Relaxed structures: I-42d CuInS2(110) on F-43m GaSb(110)

2 cells of CuInS2(110) on 3 of GaSb(110), with [1-10] along [1-1-2]; the film is strained by −3.8% and −4.7% in the plane and +4.6% along its normal. The learned potential PET-MAD placed the film on the substrate, for up to three pairs of terminations. DFT then relaxed up to 6 Å on each side of the interface, with the rest of the substrate held and the rest of the film rigid, and the same atoms of each slab alone.

The interface (24 Cu, 33 Ga, 24 In, 48 S and 33 Sb atoms), relaxed in r2SCAN+rVV10:
162
Lattice="4.3202 6.1097 0 -8.6404 6.1097 0 0 0 60.48" pbc="T T F"
Sb -2.166 1.736 6.865
Sb -6.486 7.846 6.865
Sb -2.166 7.846 6.865
Ga -0.007 0.458 7.645
Ga -4.328 6.568 7.645
Ga -0.007 6.568 7.645
Ga -2.155 3.026 9.203
Ga -6.476 9.136 9.203
Ga -2.156 9.136 9.203
Sb -4.317 4.568 9.331
Sb 0.003 4.568 9.331
Sb -4.317 10.677 9.331
Sb -2.157 1.552 11.438
Sb -6.477 7.662 11.438
Sb -2.157 7.662 11.438
Ga 0.003 0.015 11.474
Ga -4.317 6.124 11.474
Ga 0.003 6.124 11.474
Ga -2.16 3.055 13.62
Ga 2.16 3.055 13.62
Sb -4.32 4.582 13.62
Sb 0 4.582 13.62
Ga -2.16 9.165 13.62
Sb -4.32 10.692 13.62
Ga 0 0 15.78
Sb -2.16 1.527 15.78
Ga -4.32 6.11 15.78
Ga 0 6.11 15.78
Sb -6.48 7.637 15.78
Sb -2.16 7.637 15.78
Ga -2.16 3.055 17.94
Ga 2.16 3.055 17.94
Sb -4.32 4.582 17.94
Sb 0 4.582 17.94
Ga -2.16 9.165 17.94
Sb -4.32 10.692 17.94
Ga 0 0 20.1
Sb -2.16 1.527 20.1
Ga -4.32 6.11 20.1
Ga 0 6.11 20.1
Sb -6.48 7.637 20.1
Sb -2.16 7.637 20.1
Ga -2.16 3.055 22.26
Ga 2.16 3.055 22.26
Sb -4.32 4.582 22.26
Sb 0 4.582 22.26
Ga -2.16 9.165 22.26
Sb -4.32 10.692 22.26
Ga -4.281 6.181 24.34
Ga -8.598 6.124 24.403
Ga 0.016 6.086 24.43
Sb 2.183 7.61 24.423
Sb -2.114 7.675 24.436
Sb -6.443 7.678 24.469
Sb -4.278 4.646 26.437
Ga -2.178 3.135 26.494
Sb 0.064 4.482 26.546
Ga -2.078 9.184 26.621
Sb -4.239 10.747 26.563
Ga -6.351 9.156 26.717
Ga -0.173 6.193 28.499
Ga -3.95 6.088 28.59
Sb 2.063 7.604 28.594
Ga 4.224 6.147 28.75
Sb -6.275 7.388 28.773
Sb -2.076 7.931 28.907
In -3.255 4.67 30.681
S -0.598 5.122 30.66
S -4.97 8.338 30.917
In -4.814 10.839 30.869
S -2.876 2.161 30.969
S -6.644 4.983 31.111
Cu -0.604 7.373 31.238
Cu -6.708 7.177 31.551
In 0.478 4.445 32.811
Cu -4.096 7.38 32.79
Cu -1.863 1.401 32.856
S 0.365 1.978 32.858
S -1.845 7.978 32.978
S -3.617 5.168 33.144
S 2.76 5.255 33.078
In -5.893 4.295 33.286
S -2.723 2.109 34.871
S -4.854 8.231 34.859
In -7.184 7.491 34.999
Cu -5.011 10.487 34.976
Cu -2.734 4.364 35.091
S -0.541 4.899 35.06
In -0.69 7.323 35.061
S -2.854 11.152 35.224
S -3.871 5.016 36.919
S 2.61 5.016 36.919
In -1.75 1.357 37.041
Cu -6.049 4.395 37.043
Cu 0.431 4.395 37.043
In -3.91 7.467 37.041
S 0.575 2.135 37.166
S -1.585 8.245 37.166
S -6.987 5.192 38.95
S -0.507 5.192 38.95
In -2.831 4.412 39.075
Cu -7.128 7.452 39.077
Cu -0.648 7.452 39.077
In -4.991 10.521 39.075
S -4.95 8.071 39.198
S 1.53 8.071 39.198
S 0.449 1.961 40.984
S -1.711 8.071 40.984
Cu -1.729 1.34 41.108
In -6.07 4.412 41.106
In 0.41 4.412 41.106
Cu -3.889 7.45 41.108
S -3.745 5.19 41.23
S 2.735 5.19 41.23
S -2.667 2.137 43.015
S -4.827 8.247 43.015
Cu -2.808 4.397 43.142
In -7.151 7.467 43.139
In -0.671 7.467 43.139
Cu -4.968 10.507 43.142
S -0.63 5.016 43.263
S -2.79 11.126 43.263
S -3.871 5.016 45.048
S 2.61 5.016 45.048
In -1.75 1.357 45.171
Cu -6.049 4.395 45.172
Cu 0.431 4.395 45.172
In -3.91 7.467 45.171
S 0.575 2.135 45.295
S -1.585 8.245 45.295
S -6.987 5.192 47.08
S -0.507 5.192 47.08
In -2.831 4.412 47.204
Cu -7.128 7.452 47.206
Cu -0.648 7.452 47.206
In -4.991 10.521 47.204
S -4.95 8.071 47.327
S 1.53 8.071 47.327
S 0.473 1.955 49.113
S -1.687 8.065 49.113
Cu -1.703 1.306 49.197
In -6.085 4.405 49.221
In 0.396 4.405 49.221
Cu -3.863 7.416 49.197
S -3.746 5.151 49.395
S 2.735 5.151 49.395
S -2.603 2.192 51.089
S -4.764 8.301 51.089
S -0.702 5.04 51.329
In -7.057 7.509 51.262
In -0.577 7.509 51.262
S -2.862 11.15 51.329
Cu -2.967 4.465 51.485
Cu -5.127 10.575 51.485
Cu -5.672 4.165 52.659
Cu 0.809 4.165 52.659
In -3.592 7.04 52.815
In 2.888 7.04 52.815
S 0.625 2.061 53.426
S -1.535 8.171 53.426
S -3.793 4.827 53.569
S 2.687 4.827 53.569

The strained slab of I-42d CuInS2(110) alone (24 Cu, 24 In and 48 S atoms), relaxed in r2SCAN+rVV10:
96
Lattice="4.3202 6.1097 0 -8.6404 6.1097 0 0 0 36" pbc="T T F"
S -2.551 1.829 6.548
S -4.71 7.938 6.548
S -6.762 5.189 6.689
S -0.283 5.189 6.689
In -2.342 4.051 7.285
In -4.501 10.16 7.285
Cu -6.588 7.286 7.459
Cu -0.109 7.286 7.459
Cu -1.706 1.48 8.624
Cu -3.867 7.59 8.626
S 0.553 2.054 8.801
S -1.607 8.164 8.802
In -5.799 4.523 8.859
In 0.682 4.523 8.858
S -3.5 5.325 9.023
S 2.981 5.325 9.021
S -2.485 2.177 10.724
S -4.646 8.287 10.724
Cu -2.605 4.442 10.922
In -6.978 7.525 10.905
In -0.497 7.525 10.905
Cu -4.766 10.553 10.921
S -6.908 5.078 11.01
S -0.427 5.078 11.01
S -3.69 5.093 12.796
S 2.79 5.093 12.796
In -1.569 1.434 12.919
Cu -5.868 4.472 12.921
Cu 0.612 4.472 12.921
In -3.729 7.544 12.919
S 0.756 2.212 13.043
S -1.404 8.322 13.043
S -6.806 5.269 14.828
S -0.326 5.269 14.828
In -2.65 4.489 14.952
Cu -6.947 7.529 14.955
Cu -0.467 7.529 14.955
In -4.81 10.598 14.952
S -2.609 2.038 15.075
S -4.769 8.148 15.075
S 0.63 2.038 16.861
S -1.53 8.148 16.861
Cu -1.548 1.417 16.985
In -5.889 4.489 16.983
In 0.591 4.489 16.983
Cu -3.708 7.527 16.985
S -3.564 5.267 17.108
S 2.916 5.267 17.108
S -2.486 2.214 18.892
S -4.646 8.324 18.892
Cu -2.627 4.474 19.019
In -6.97 7.543 19.017
In -0.49 7.543 19.017
Cu -4.787 10.584 19.019
S -6.929 5.093 19.14
S -0.449 5.093 19.14
S -3.69 5.093 20.926
S 2.79 5.093 20.926
In -1.569 1.434 21.048
Cu -5.868 4.472 21.05
Cu 0.612 4.472 21.05
In -3.729 7.544 21.048
S 0.756 2.212 21.172
S -1.404 8.322 21.172
S -6.806 5.269 22.957
S -0.326 5.269 22.957
In -2.65 4.489 23.081
Cu -6.947 7.529 23.084
Cu -0.467 7.529 23.084
In -4.81 10.598 23.081
S -2.609 2.038 23.205
S -4.769 8.148 23.205
S 0.654 2.032 24.99
S -1.506 8.142 24.99
Cu -1.522 1.383 25.074
In -5.904 4.481 25.099
In 0.577 4.481 25.099
Cu -3.682 7.492 25.074
S -3.565 5.228 25.272
S 2.916 5.228 25.272
S -2.423 2.268 26.966
S -4.583 8.378 26.966
In -6.876 7.586 27.139
In -0.396 7.586 27.139
S -7.002 5.117 27.206
S -0.521 5.117 27.206
Cu -2.786 4.542 27.363
Cu -4.947 10.651 27.363
Cu -5.491 4.242 28.537
Cu 0.99 4.242 28.537
In -1.251 1.007 28.692
In -3.412 7.117 28.692
S 0.806 2.138 29.303
S -1.354 8.248 29.303
S -3.612 4.904 29.446
S 2.868 4.904 29.446
